Relaxed surfaces of CdSiCu2Te4 (I-42m)

Miller indices refer to the conventional cell with roughly a = 6.1 Å, c = 11.8 Å. A slab's termination, or an adsorbate's site, needn't be the most stable one. Unless it was free, the lattice is the bulk crystal's, which may come from another functional.

A (001) slab (3 Cd, 6 Cu, 3 Si and 12 Te atoms), relaxed in r2SCAN+rVV10:
24
Lattice="6.1167 0 0 0 6.1167 0 0 0 32.0573" pbc="T T F"
Te 4.261 1.524 8.499
Cu 0 3.058 8.455
Te 1.856 4.593 8.499
Cd 0 0 10.064
Si 3.058 3.058 10.145
Te 1.628 1.658 11.725
Te 4.489 4.459 11.725
Cu 3.058 0 13.058
Cu 0 3.058 13.104
Te 4.704 1.402 14.439
Te 1.413 4.715 14.439
Si 0 0 16.029
Cd 3.058 3.058 16.029
Te 1.413 1.402 17.618
Te 4.704 4.715 17.618
Cu 3.058 0 19
Cu 0 3.058 18.954
Te 4.489 1.658 20.333
Te 1.628 4.459 20.333
Si 3.058 3.058 21.912
Cd 0 0 21.993
Te 1.856 1.524 23.558
Cu 0 3.058 23.603
Te 4.261 4.593 23.558

A (001) slab (3 Cd, 6 Cu, 3 Si and 12 Te atoms), relaxed in r2SCAN+rVV10 with the first 12 atoms held:
24
Lattice="6.1167 0 0 0 6.1167 0 0 0 30.6999" pbc="T T F"
Te 1.406 1.406 11.725
Te 4.711 4.711 11.725
Cu 3.058 0 13.082
Cu 0 3.058 13.082
Te 4.464 1.652 14.44
Te 1.652 4.464 14.44
Cd 0 0 16.029
Si 3.058 3.058 16.029
Te 1.652 1.652 17.618
Te 4.464 4.464 17.618
Cu 3.058 0 18.975
Cu 0 3.058 18.975
Cu 3.058 0 7.451
Cu 0 3.058 7.451
Te 4.609 1.508 8.403
Te 1.508 4.609 8.403
Si 0 0 10.074
Cd 3.058 3.058 10.223
Te 4.709 1.408 20.304
Te 1.408 4.709 20.304
Si 0 0 21.941
Cd 3.058 3.058 21.992
Te 1.377 1.377 23.491
Te 4.739 4.739 23.491

A (102) slab (5 Cd, 10 Cu, 5 Si and 20 Te atoms), relaxed in r2SCAN+rVV10:
40
Lattice="6.1167 0 0 0 16.9864 0 0 0 23.2051" pbc="T T F"
Te 1.286 4.278 6.905
Te 1.708 8.341 7.13
Te 1.609 12.465 7.286
Te 1.394 16.597 7.336
Cd 2.583 2.125 7.914
Cu 2.59 6.127 7.932
Si 2.714 10.41 8.004
Cu 2.72 14.582 8.047
Cu 0.363 3.934 9.248
Te 4.829 14.492 9.356
Si 0.05 16.662 9.447
Te 4.567 5.773 9.455
Cd 0.088 8.031 9.476
Cu 0.222 12.414 9.464
Te 4.882 1.869 9.552
Te 4.614 10.462 9.584
Te 1.741 3.89 11.433
Cu 3.199 1.783 11.466
Si 3.21 5.974 11.603
Cd 3.113 14.467 11.603
Te 1.521 16.802 11.551
Cu 3.199 10.164 11.739
Te 1.521 12.132 11.654
Te 1.741 8.057 11.772
Te 4.614 1.486 13.621
Cd 0.088 3.916 13.729
Te 4.882 10.078 13.653
Cu 0.222 16.52 13.741
Te 4.567 6.174 13.75
Si 0.05 12.271 13.758
Te 4.829 14.441 13.849
Cu 0.363 8.013 13.957
Si 2.714 1.537 15.201
Cu 2.72 14.352 15.158
Cu 2.59 5.82 15.273
Cd 2.583 9.822 15.291
Te 1.394 12.336 15.869
Te 1.609 16.468 15.919
Te 1.708 3.606 16.075
Te 1.286 7.669 16.3

A (103) slab (4 Cd, 8 Cu, 4 Si and 16 Te atoms), relaxed in r2SCAN+rVV10 with the first 12 atoms held:
32
Lattice="6.1167 0 0 -3.0583 10.9042 0 0 0 27.3522" pbc="T T F"
Cd 3.058 0.611 11.322
Te 1.406 2.86 11.766
Cu 3.058 4.776 12.148
Te 1.652 6.9 12.397
Si 3.058 8.942 12.974
Te 4.711 0.079 13.552
Cu 0 2.203 13.801
Te 4.464 4.119 14.183
Cd 0 6.368 14.627
Te -1.652 8.617 15.071
Cu 0 10.534 15.453
Te 1.652 1.753 15.702
Te 1.191 3.581 7.542
Te 1.056 8.073 7.973
Cu 2.948 2.098 8.288
Cd 2.471 5.866 8.699
Te 4.881 0.919 9.13
Cu 2.59 9.314 9.412
Si -0.074 3.142 9.691
Te -1.374 5.267 10.273
Cu 0.27 7.344 10.283
Te -1.561 9.167 10.92
Si 3.076 3.777 16.298
Te 1.692 5.86 16.829
Cu 3.169 7.923 17.178
Te 1.467 9.86 17.454
Cd -0.046 1.369 17.962
Cu -0.415 5.563 18.108
Te 4.318 3.493 18.471
Si -0.492 9.664 18.963
Te -1.526 7.474 19.278
Te 1.655 0.65 20.126
